Relaxed structures: F-43m BeTe(110) on P-3m1 CaMg2As2(10-11)

6 cells of BeTe(110) on 4 of CaMg2As2(10-11), with [1-10] along [2-1-1-3]; the film is strained by +4.4% and −1.3% in the plane and +0.0% along its normal. The learned potential PET-MAD placed the film on the substrate, for up to three pairs of terminations. DFT then relaxed up to 6 Å on each side of the interface, with the rest of the substrate held and the rest of the film rigid, and the same atoms of each slab alone.

The interface (48 As, 60 Be, 24 Ca, 48 Mg and 60 Te atoms), relaxed in r2SCAN+rVV10:
240
Lattice="2.1677 8.031 0 -15.174 8.031 0 0 0 51.84" pbc="T T F"
Mg -6.505 3.81 6.503
Mg -2.169 3.81 6.503
Mg -13.008 11.841 6.503
Mg -8.672 11.841 6.503
As -8.672 5.143 6.935
As -4.336 5.143 6.935
As -0.001 5.143 6.935
As -10.84 13.174 6.935
Ca -10.839 7.335 7.302
Ca -6.504 7.335 7.302
Ca -2.168 7.335 7.302
Ca -13.007 15.366 7.302
As -2.17 1.392 7.481
As -13.008 9.423 7.481
As -8.673 9.423 7.481
As -4.337 9.423 7.481
Mg -4.337 2.651 8.298
Mg -0.001 2.651 8.298
Mg -10.84 10.682 8.298
Mg -6.504 10.682 8.298
Mg -8.672 5.541 9.555
Mg -4.336 5.541 9.555
Mg -0.001 5.541 9.555
Mg -10.839 13.572 9.555
As -10.84 6.877 10.28
As -6.505 6.877 10.28
As -2.169 6.877 10.28
As -13.008 14.908 10.28
Ca -13.007 9.048 10.563
Ca -8.671 9.048 10.563
Ca -4.336 9.048 10.563
Ca 0 9.048 10.563
As -4.336 3.16 10.877
As -0.001 3.16 10.877
As -10.839 11.191 10.877
As -6.504 11.191 10.877
Mg -6.503 4.477 11.563
Mg -2.168 4.477 11.563
Mg -13.006 12.508 11.563
Mg -8.671 12.508 11.563
Mg -10.839 7.329 12.886
Mg -6.503 7.329 12.886
Mg -2.168 7.329 12.886
Mg -13.006 15.36 12.886
As -13.006 8.637 13.61
As -8.671 8.637 13.61
As -4.335 8.637 13.61
As 0 8.637 13.61
Ca -4.335 2.765 13.884
Ca 0 2.765 13.884
Ca -10.839 10.796 13.884
Ca -6.503 10.796 13.884
As -6.503 4.924 14.158
As -2.168 4.924 14.158
As -13.006 12.955 14.158
As -8.671 12.955 14.158
Mg -8.671 6.232 14.882
Mg -4.335 6.232 14.882
Mg 0 6.232 14.882
Mg -10.839 14.263 14.882
Mg -13.006 9.084 16.205
Mg -8.671 9.084 16.205
Mg -4.335 9.084 16.205
Mg 0 9.084 16.205
As -4.335 2.362 16.929
As 0 2.362 16.929
As -10.839 10.393 16.929
As -6.503 10.393 16.929
Ca -6.503 4.52 17.203
Ca -2.168 4.52 17.203
Ca -13.006 12.551 17.203
Ca -8.671 12.551 17.203
As -8.671 6.679 17.477
As -4.335 6.679 17.477
As 0 6.679 17.477
As -10.839 14.71 17.477
Mg -10.839 7.988 18.201
Mg -6.503 7.988 18.201
Mg -2.168 7.988 18.201
Mg -13.006 16.019 18.201
Mg -4.335 2.808 19.524
Mg 0 2.808 19.524
Mg -10.839 10.839 19.524
Mg -6.503 10.839 19.524
As -6.514 4.136 20.225
As -2.18 4.124 20.163
As -12.997 12.156 20.186
As -8.656 12.133 20.357
Ca 0.002 6.249 20.487
Ca -4.345 6.26 20.523
Ca -10.825 14.306 20.538
Ca -8.676 6.29 20.58
As 0.022 0.415 20.772
As -6.526 8.433 20.842
As -2.186 8.409 20.75
As -10.81 8.464 20.867
Mg -2.186 1.704 21.415
Mg -4.336 9.746 21.475
Mg -12.998 9.796 21.545
Mg -8.653 9.772 21.627
Mg -2.18 4.582 22.732
Mg -6.51 4.626 22.813
Mg -13.003 12.657 22.767
Mg -8.623 12.735 22.972
As -0.019 5.862 23.483
As -10.867 14.008 23.53
As -4.311 5.842 23.656
Ca -2.134 7.95 23.691
Ca 2.125 7.991 23.692
As -8.634 5.967 23.764
Ca -6.42 7.984 23.919
Ca -10.928 8.052 23.947
As -2.193 2.087 23.969
As -4.308 10.122 24.034
As -13 10.277 24.159
Mg -4.318 3.396 24.532
Mg -0.065 3.465 24.554
As -8.58 10.319 24.55
Mg -10.909 11.739 24.808
Mg -6.292 11.629 24.885
Be -8.947 10.485 26.872
Te -5.39 7.69 27.184
Te -10.795 8.829 27.222
Te -6.481 3.704 27.3
Te 0.106 6.375 27.258
Te -9.697 12.88 27.284
Te -0.896 2.36 27.389
Be -10.216 6.569 27.648
Be -4.823 5.434 27.698
Be -3.777 9.409 27.698
Be 0.677 4.113 27.896
Be 1.712 8.061 27.887
Te -7.496 10.279 29.151
Be -2.339 2.653 29.329
Te -3.111 4.993 29.3
Te -8.533 6.255 29.312
Be -1.211 6.654 29.3
Be -6.673 7.985 29.269
Te -2.034 8.996 29.289
Be -12.028 9.22 29.28
Be -10.923 13.239 29.333
Te -13.885 7.568 29.37
Te -12.77 11.599 29.371
Be -5.637 11.933 29.36
Be -8.79 10.602 31.238
Te -0.951 2.267 31.314
Te -6.37 3.6 31.314
Be 0.937 3.924 31.323
Be -4.507 5.289 31.322
Te 0.138 6.279 31.31
Be -9.906 6.606 31.317
Te -5.295 7.628 31.285
Be 2.014 7.942 31.328
Te -10.678 8.947 31.303
Be -3.42 9.291 31.321
Te -9.578 12.952 31.33
Be -2.317 2.589 33.296
Te -3.106 4.936 33.295
Te -8.525 6.275 33.295
Be -1.233 6.604 33.296
Te -13.944 7.614 33.295
Be -6.652 7.943 33.296
Te -2.022 8.952 33.295
Be -12.072 9.281 33.296
Te -7.441 10.291 33.295
Te -12.86 11.629 33.295
Be -5.569 11.958 33.296
Be -10.988 13.297 33.296
Te -0.938 2.26 35.29
Te -6.357 3.598 35.29
Be 0.934 3.927 35.291
Be -4.485 5.266 35.291
Te 0.146 6.275 35.29
Be -9.904 6.604 35.291
Te -5.273 7.614 35.29
Be 2.018 7.943 35.291
Te -10.693 8.952 35.29
Be -3.401 9.281 35.291
Be -8.82 10.62 35.291
Te -9.609 12.967 35.29
Be -2.317 2.589 37.287
Te -3.106 4.936 37.285
Te -8.525 6.275 37.285
Be -1.233 6.604 37.287
Te -13.944 7.614 37.285
Be -6.652 7.943 37.287
Te -2.022 8.952 37.285
Be -12.072 9.281 37.287
Te -7.441 10.291 37.285
Te -12.86 11.629 37.285
Be -5.569 11.958 37.287
Be -10.988 13.297 37.287
Te -0.938 2.26 39.281
Te -6.357 3.598 39.281
Be 0.934 3.927 39.282
Be -4.485 5.266 39.282
Te 0.146 6.275 39.281
Be -9.904 6.604 39.282
Te -5.273 7.614 39.281
Be 2.018 7.943 39.282
Te -10.693 8.952 39.281
Be -3.401 9.281 39.282
Be -8.82 10.62 39.282
Te -9.609 12.967 39.281
Be -2.332 2.593 41.249
Be -1.248 6.608 41.249
Be -6.667 7.947 41.249
Be -12.087 9.285 41.249
Be -5.584 11.962 41.249
Be -11.003 13.301 41.249
Te -3.116 4.938 41.274
Te -8.536 6.277 41.274
Te -13.955 7.615 41.274
Te -2.032 8.954 41.274
Te -7.452 10.292 41.274
Te -12.871 11.631 41.274
Te -0.937 2.263 43.244
Te -6.357 3.602 43.244
Te 0.146 6.279 43.244
Te -5.273 7.617 43.244
Te -10.692 8.956 43.244
Te -9.608 12.971 43.244
Be 0.942 3.932 43.313
Be -4.477 5.27 43.313
Be -9.896 6.609 43.313
Be 2.026 7.947 43.313
Be -3.393 9.286 43.313
Be -8.813 10.624 43.313
Be -2.718 2.693 44.769
Be -1.634 6.709 44.769
Be -7.054 8.047 44.769
Be -12.473 9.386 44.769
Be -5.97 12.063 44.769
Be -11.389 13.401 44.769
Te -3.208 4.972 45.38
Te -8.628 6.311 45.38
Te -14.047 7.649 45.38
Te -2.125 8.988 45.38
Te -7.544 10.326 45.38
Te -12.963 11.665 45.38

The strained slab of F-43m BeTe(110) alone (60 Be and 60 Te atoms), relaxed in r2SCAN+rVV10:
120
Lattice="2.1677 8.031 0 -15.174 8.031 0 0 0 32" pbc="T T F"
Te -1.045 2.296 6.908
Te -6.463 3.633 6.91
Te 0.04 6.31 6.91
Te -5.38 7.65 6.911
Te -10.798 8.987 6.911
Te -9.715 13.002 6.912
Be 0.532 4.03 7.522
Be -4.888 5.369 7.521
Be -10.307 6.706 7.519
Be 1.614 8.047 7.522
Be -3.803 9.384 7.52
Be -9.222 10.723 7.521
Be -2.313 2.594 8.975
Te -3.107 4.941 9.043
Te -8.525 6.279 9.043
Be -1.23 6.609 8.976
Te -13.945 7.617 9.043
Be -6.648 7.948 8.978
Te -2.024 8.955 9.044
Be -12.067 9.285 8.977
Te -7.442 10.294 9.044
Te -12.862 11.631 9.045
Be -5.565 11.963 8.976
Be -10.984 13.301 8.977
Te -0.949 2.262 11.013
Te -6.367 3.6 11.013
Be 0.921 3.931 11.04
Be -4.498 5.269 11.039
Te 0.135 6.278 11.014
Be -9.917 6.607 11.039
Te -5.284 7.615 11.014
Be 2.005 7.947 11.039
Te -10.704 8.952 11.013
Be -3.415 9.285 11.039
Be -8.834 10.623 11.039
Te -9.619 12.968 11.014
Be -2.317 2.588 13.008
Te -3.106 4.936 13.007
Te -8.525 6.274 13.007
Be -1.234 6.604 13.008
Te -13.945 7.613 13.007
Be -6.653 7.942 13.008
Te -2.022 8.951 13.007
Be -12.072 9.281 13.008
Te -7.441 10.29 13.007
Te -12.861 11.628 13.007
Be -5.569 11.958 13.008
Be -10.988 13.296 13.008
Te -0.938 2.259 15.003
Te -6.358 3.598 15.003
Be 0.934 3.927 15.004
Be -4.485 5.265 15.004
Te 0.146 6.275 15.003
Be -9.905 6.604 15.004
Te -5.274 7.613 15.003
Be 2.018 7.942 15.004
Te -10.693 8.951 15.003
Be -3.401 9.281 15.004
Be -8.821 10.619 15.004
Te -9.609 12.967 15.003
Be -2.317 2.588 16.999
Te -3.106 4.936 16.998
Te -8.525 6.274 16.998
Be -1.234 6.604 16.999
Te -13.945 7.613 16.998
Be -6.653 7.942 16.999
Te -2.022 8.951 16.998
Be -12.072 9.281 16.999
Te -7.441 10.29 16.998
Te -12.861 11.628 16.998
Be -5.569 11.958 16.999
Be -10.988 13.296 16.999
Te -0.938 2.259 18.993
Te -6.358 3.598 18.993
Be 0.934 3.927 18.994
Be -4.485 5.265 18.994
Te 0.146 6.275 18.993
Be -9.905 6.604 18.994
Te -5.274 7.613 18.993
Be 2.018 7.942 18.994
Te -10.693 8.951 18.993
Be -3.401 9.281 18.994
Be -8.821 10.619 18.994
Te -9.609 12.967 18.993
Be -2.333 2.593 20.962
Te -3.117 4.938 20.986
Te -8.536 6.276 20.986
Be -1.249 6.608 20.962
Te -13.955 7.615 20.986
Be -6.668 7.946 20.962
Te -2.033 8.953 20.986
Be -12.087 9.285 20.962
Te -7.452 10.292 20.986
Te -12.871 11.63 20.986
Be -5.584 11.962 20.962
Be -11.003 13.3 20.962
Te -0.938 2.263 22.956
Te -6.357 3.601 22.956
Be 0.942 3.931 23.025
Be -4.478 5.27 23.025
Te 0.146 6.278 22.956
Be -9.897 6.608 23.025
Te -5.273 7.617 22.956
Be 2.026 7.947 23.025
Te -10.693 8.955 22.956
Be -3.394 9.285 23.025
Be -8.813 10.624 23.025
Te -9.609 12.971 22.956
Be -2.719 2.693 24.482
Be -1.635 6.708 24.482
Be -7.054 8.047 24.482
Be -12.473 9.385 24.482
Be -5.97 12.062 24.482
Be -11.389 13.401 24.482
Te -3.209 4.972 25.092
Te -8.628 6.31 25.092
Te -14.047 7.649 25.092
Te -2.125 8.987 25.092
Te -7.544 10.326 25.092
Te -12.964 11.664 25.092
